Relaxed structures from a DFT study of these cases:
- S in place of one Cu atom in the top plane of the Cu(100) surface
- S in place of one Cu atom 1.8 Å below the Cu(100) surface
- S in place of one Cu atom 3.6 Å below the Cu(100) surface
- S in place of one Cu atom 5.4 Å below the Cu(100) surface

They can include metastable forms, forms that only their symmetry keeps from distorting, and reference structures, such as a clean host or a free molecule. Many lattices were held, and may come from another functional. Learned potentials proposed many of the starting structures, and made any amorphous part.

A slab (62 Cu and 1 S atoms), relaxed in rev-vdW-DF2 with the first 18 atoms held:
63
Lattice="7.6515 0 0 0 7.6515 0 0 0 24.3" pbc="T T F"
Cu 1.275 1.275 5.5
Cu 3.826 1.275 5.5
Cu 6.376 1.275 5.5
Cu 1.275 3.826 5.5
Cu 3.826 3.826 5.5
Cu 6.376 3.826 5.5
Cu 1.275 6.376 5.5
Cu 3.826 6.376 5.5
Cu 6.376 6.376 5.5
Cu 0 0 7.303
Cu 2.55 0 7.303
Cu 5.101 0 7.303
Cu 0 2.55 7.303
Cu 2.55 2.55 7.303
Cu 5.101 2.55 7.303
Cu 0 5.101 7.303
Cu 2.55 5.101 7.303
Cu 5.101 5.101 7.303
Cu 1.274 1.274 9.107
Cu 3.827 1.275 9.108
Cu 6.375 1.276 9.111
Cu 1.275 3.826 9.116
Cu 3.827 3.827 9.107
Cu 6.375 3.826 9.108
Cu 1.275 6.377 9.108
Cu 3.825 6.376 9.111
Cu 6.377 6.376 9.106
Cu 2.55 0.003 10.918
Cu 2.55 2.55 10.909
Cu 5.098 2.55 10.918
Cu 7.65 2.551 10.92
Cu 0 5.101 10.914
Cu 2.549 5.102 10.92
Cu 5.102 5.102 10.913
Cu 5.103 7.649 10.917
Cu 7.65 7.65 10.914
Cu 1.271 1.277 12.714
Cu 3.827 1.276 12.724
Cu 6.373 1.272 12.728
Cu 1.276 3.824 12.732
Cu 3.823 3.831 12.713
Cu 6.372 3.825 12.718
Cu 1.276 6.378 12.718
Cu 3.828 6.378 12.729
Cu 6.377 6.373 12.728
Cu 2.561 0.007 14.526
Cu 2.556 2.545 14.509
Cu 5.095 2.54 14.527
Cu 7.626 2.537 14.532
Cu 2.561 5.126 14.532
Cu 5.118 5.12 14.524
Cu 7.638 5.111 14.526
Cu 5.109 7.643 14.528
Cu 7.632 7.631 14.522
Cu 1.254 1.28 16.24
Cu 1.28 3.819 16.25
Cu 6.375 3.822 16.239
Cu 3.818 3.853 16.241
Cu 1.277 6.375 16.239
Cu 6.41 1.243 16.337
Cu 3.856 6.349 16.337
Cu 3.744 1.365 16.358
S 5.024 0.079 17.616

A slab (62 Cu and 1 S atoms), relaxed in rev-vdW-DF2 with the first 18 atoms held:
63
Lattice="7.6515 0 0 0 7.6515 0 0 0 24.3" pbc="T T F"
Cu 1.275 1.275 5.5
Cu 3.826 1.275 5.5
Cu 6.376 1.275 5.5
Cu 1.275 3.826 5.5
Cu 3.826 3.826 5.5
Cu 6.376 3.826 5.5
Cu 1.275 6.376 5.5
Cu 3.826 6.376 5.5
Cu 6.376 6.376 5.5
Cu 0 0 7.303
Cu 2.55 0 7.303
Cu 5.101 0 7.303
Cu 0 2.55 7.303
Cu 2.55 2.55 7.303
Cu 5.101 2.55 7.303
Cu 0 5.101 7.303
Cu 2.55 5.101 7.303
Cu 5.101 5.101 7.303
Cu 1.278 1.279 9.113
Cu 3.821 1.279 9.113
Cu 6.376 1.276 9.116
Cu 1.278 3.822 9.114
Cu 3.821 3.822 9.114
Cu 6.375 3.825 9.116
Cu 1.276 6.376 9.116
Cu 3.824 6.376 9.116
Cu 6.376 6.376 9.112
Cu 0.003 0.004 10.916
Cu 2.549 0.004 10.924
Cu 5.097 0.004 10.915
Cu 0.003 2.55 10.924
Cu 5.097 2.55 10.923
Cu 2.549 2.55 10.942
Cu 0.003 5.099 10.916
Cu 2.549 5.098 10.924
Cu 5.097 5.098 10.915
Cu 1.266 1.268 12.747
Cu 3.83 1.269 12.746
Cu 6.373 1.276 12.728
Cu 1.267 3.833 12.747
Cu 3.831 3.833 12.746
Cu 6.373 3.824 12.727
Cu 1.274 6.375 12.728
Cu 3.823 6.375 12.727
Cu 6.373 6.376 12.7
Cu 2.546 2.548 14.514
Cu 5.102 5.105 14.524
Cu 7.644 5.104 14.524
Cu 5.101 7.647 14.525
Cu 7.643 7.646 14.525
Cu 5.113 2.549 14.557
Cu 7.63 2.549 14.556
Cu 2.547 5.115 14.556
Cu 2.546 7.632 14.556
Cu 1.29 1.293 16.28
Cu 3.798 1.293 16.28
Cu 6.369 1.257 16.328
Cu 1.291 3.8 16.28
Cu 3.799 3.802 16.28
Cu 6.37 3.846 16.33
Cu 1.253 6.373 16.33
Cu 3.842 6.373 16.327
S 6.388 6.363 16.514

A slab (62 Cu and 1 S atoms), relaxed in rev-vdW-DF2 with the first 18 atoms held:
63
Lattice="7.6515 0 0 0 7.6515 0 0 0 24.3" pbc="T T F"
Cu 1.275 1.275 5.5
Cu 3.826 1.275 5.5
Cu 6.376 1.275 5.5
Cu 1.275 3.826 5.5
Cu 3.826 3.826 5.5
Cu 6.376 3.826 5.5
Cu 1.275 6.376 5.5
Cu 3.826 6.376 5.5
Cu 6.376 6.376 5.5
Cu 0 0 7.303
Cu 2.55 0 7.303
Cu 5.101 0 7.303
Cu 0 2.55 7.303
Cu 2.55 2.55 7.303
Cu 5.101 2.55 7.303
Cu 0 5.101 7.303
Cu 2.55 5.101 7.303
Cu 5.101 5.101 7.303
Cu 1.275 1.275 9.114
Cu 3.826 1.276 9.121
Cu 6.377 1.275 9.114
Cu 1.276 3.826 9.121
Cu 3.826 3.826 9.105
Cu 6.375 3.826 9.12
Cu 1.275 6.377 9.114
Cu 3.826 6.375 9.12
Cu 6.377 6.377 9.114
Cu 0 0 10.94
Cu 2.55 0 10.928
Cu 5.102 0 10.928
Cu 0 2.55 10.928
Cu 2.553 2.553 10.923
Cu 5.099 2.553 10.923
Cu 0 5.102 10.928
Cu 2.553 5.099 10.923
Cu 5.099 5.099 10.923
Cu 1.279 1.279 12.727
Cu 3.826 1.271 12.74
Cu 6.373 1.279 12.726
Cu 1.271 3.826 12.739
Cu 3.826 3.826 12.722
Cu 6.38 3.826 12.739
Cu 1.279 6.373 12.726
Cu 3.826 6.381 12.739
Cu 6.373 6.373 12.726
Cu 2.551 0 14.536
Cu 5.101 0 14.537
Cu 0 2.552 14.536
Cu 2.561 2.561 14.527
Cu 5.09 2.561 14.528
Cu 0 5.102 14.536
Cu 2.561 5.091 14.527
Cu 5.09 5.091 14.528
S 7.647 7.647 15.259
Cu 3.824 1.285 16.307
Cu 1.285 3.825 16.307
Cu 3.826 3.827 16.322
Cu 6.367 3.825 16.307
Cu 3.824 6.367 16.307
Cu 1.388 1.388 16.385
Cu 6.261 1.39 16.388
Cu 1.39 6.262 16.389
Cu 6.259 6.259 16.392

A slab (62 Cu and 1 S atoms), relaxed in rev-vdW-DF2 with the first 18 atoms held:
63
Lattice="7.6515 0 0 0 7.6515 0 0 0 24.3" pbc="T T F"
Cu 1.275 1.275 5.5
Cu 3.826 1.275 5.5
Cu 6.376 1.275 5.5
Cu 1.275 3.826 5.5
Cu 3.826 3.826 5.5
Cu 6.376 3.826 5.5
Cu 1.275 6.376 5.5
Cu 3.826 6.376 5.5
Cu 6.376 6.376 5.5
Cu 0 0 7.303
Cu 2.55 0 7.303
Cu 5.101 0 7.303
Cu 0 2.55 7.303
Cu 2.55 2.55 7.303
Cu 5.101 2.55 7.303
Cu 0 5.101 7.303
Cu 2.55 5.101 7.303
Cu 5.101 5.101 7.303
Cu 1.276 1.276 9.111
Cu 3.826 1.276 9.111
Cu 6.376 1.276 9.111
Cu 1.276 3.826 9.111
Cu 3.826 3.826 9.113
Cu 6.376 3.826 9.111
Cu 1.276 6.376 9.111
Cu 3.826 6.376 9.111
Cu 6.376 6.376 9.111
Cu 0 0 10.93
Cu 2.547 0 10.92
Cu 5.105 0 10.92
Cu 0 2.547 10.92
Cu 2.551 2.551 10.919
Cu 5.1 2.551 10.919
Cu 0 5.105 10.92
Cu 2.551 5.1 10.919
Cu 5.1 5.1 10.919
Cu 1.263 1.263 12.733
Cu 3.826 1.269 12.717
Cu 6.389 1.263 12.733
Cu 1.269 3.826 12.717
Cu 3.826 3.826 12.734
Cu 6.382 3.826 12.717
Cu 1.263 6.389 12.733
Cu 3.826 6.383 12.717
Cu 6.389 6.389 12.733
Cu 2.509 0 14.507
Cu 5.143 0 14.507
Cu 0 2.509 14.507
Cu 2.535 2.535 14.511
Cu 5.117 2.535 14.511
Cu 0 5.143 14.507
Cu 2.535 5.117 14.511
Cu 5.117 5.117 14.511
Cu 3.826 1.273 16.221
Cu 1.273 3.826 16.221
Cu 3.826 3.826 16.243
Cu 6.379 3.826 16.221
Cu 3.826 6.379 16.221
Cu 1.306 1.306 16.311
Cu 6.346 1.306 16.311
Cu 1.306 6.345 16.311
Cu 6.346 6.345 16.311
S 0 0 17.607

A slab (62 Cu and 1 S atoms), relaxed in rev-vdW-DF2 with the first 18 atoms held:
63
Lattice="7.6515 0 0 0 7.6515 0 0 0 24.3" pbc="T T F"
Cu 1.275 1.275 5.5
Cu 3.826 1.275 5.5
Cu 6.376 1.275 5.5
Cu 1.275 3.826 5.5
Cu 3.826 3.826 5.5
Cu 6.376 3.826 5.5
Cu 1.275 6.376 5.5
Cu 3.826 6.376 5.5
Cu 6.376 6.376 5.5
Cu 0 0 7.303
Cu 2.55 0 7.303
Cu 5.101 0 7.303
Cu 0 2.55 7.303
Cu 2.55 2.55 7.303
Cu 5.101 2.55 7.303
Cu 0 5.101 7.303
Cu 2.55 5.101 7.303
Cu 5.101 5.101 7.303
Cu 1.275 1.275 9.101
Cu 3.826 1.275 9.112
Cu 6.375 1.275 9.112
Cu 1.275 3.826 9.112
Cu 3.826 3.825 9.115
Cu 6.376 3.826 9.114
Cu 1.276 6.375 9.112
Cu 3.826 6.376 9.114
Cu 6.376 6.376 9.114
Cu 2.572 2.571 10.913
Cu 5.101 2.552 10.932
Cu 7.628 2.572 10.912
Cu 2.552 5.1 10.932
Cu 5.101 5.101 10.919
Cu 7.65 5.101 10.932
Cu 2.572 7.628 10.912
Cu 5.101 7.65 10.932
Cu 7.628 7.628 10.911
S 1.278 1.275 12.599
Cu 3.838 3.837 12.75
Cu 6.365 3.837 12.749
Cu 3.838 6.364 12.749
Cu 6.365 6.365 12.749
Cu 3.853 1.275 12.759
Cu 6.352 1.275 12.758
Cu 1.275 3.853 12.759
Cu 1.275 6.351 12.758
Cu 2.563 2.563 14.59
Cu 5.103 2.556 14.568
Cu 7.639 2.563 14.59
Cu 2.556 5.102 14.568
Cu 5.102 5.101 14.578
Cu 7.645 5.102 14.568
Cu 2.563 7.639 14.59
Cu 5.103 7.645 14.568
Cu 7.639 7.638 14.59
Cu 1.276 1.276 16.319
Cu 3.837 1.276 16.325
Cu 6.368 1.276 16.326
Cu 1.276 3.836 16.325
Cu 3.83 3.83 16.336
Cu 6.374 3.829 16.338
Cu 1.276 6.368 16.326
Cu 3.829 6.373 16.338
Cu 6.374 6.373 16.339

A slab (62 Cu and 1 S atoms), relaxed in rev-vdW-DF2 with the first 18 atoms held:
63
Lattice="7.6515 0 0 0 7.6515 0 0 0 24.3" pbc="T T F"
Cu 1.275 1.275 5.5
Cu 3.826 1.275 5.5
Cu 6.376 1.275 5.5
Cu 1.275 3.826 5.5
Cu 3.826 3.826 5.5
Cu 6.376 3.826 5.5
Cu 1.275 6.376 5.5
Cu 3.826 6.376 5.5
Cu 6.376 6.376 5.5
Cu 0 0 7.303
Cu 2.55 0 7.303
Cu 5.101 0 7.303
Cu 0 2.55 7.303
Cu 2.55 2.55 7.303
Cu 5.101 2.55 7.303
Cu 0 5.101 7.303
Cu 2.55 5.101 7.303
Cu 5.101 5.101 7.303
Cu 1.291 1.291 9.107
Cu 3.826 1.274 9.123
Cu 6.361 1.292 9.105
Cu 1.274 3.826 9.123
Cu 3.825 3.826 9.114
Cu 6.377 3.826 9.122
Cu 1.292 6.361 9.106
Cu 3.826 6.377 9.123
Cu 6.36 6.36 9.105
Cu 2.579 0 10.937
Cu 5.079 0 10.937
Cu 0 2.578 10.936
Cu 2.561 2.562 10.938
Cu 5.089 2.562 10.938
Cu 0 5.077 10.937
Cu 2.562 5.089 10.938
Cu 5.088 5.088 10.938
S 7.643 7.637 10.979
Cu 1.291 1.291 12.772
Cu 3.826 1.274 12.757
Cu 6.36 1.292 12.774
Cu 1.273 3.825 12.757
Cu 3.825 3.826 12.764
Cu 6.378 3.825 12.757
Cu 1.292 6.36 12.773
Cu 3.826 6.378 12.757
Cu 6.359 6.359 12.775
Cu 0 0 14.604
Cu 2.546 0 14.578
Cu 5.106 0 14.579
Cu 0 2.545 14.579
Cu 5.101 2.55 14.578
Cu 2.55 2.55 14.577
Cu 0 5.106 14.579
Cu 2.55 5.101 14.577
Cu 5.101 5.101 14.578
Cu 1.279 1.28 16.344
Cu 3.825 1.273 16.335
Cu 6.372 1.28 16.344
Cu 1.272 3.826 16.335
Cu 3.825 3.826 16.325
Cu 6.379 3.826 16.335
Cu 1.28 6.372 16.344
Cu 3.826 6.379 16.335
Cu 6.372 6.372 16.344
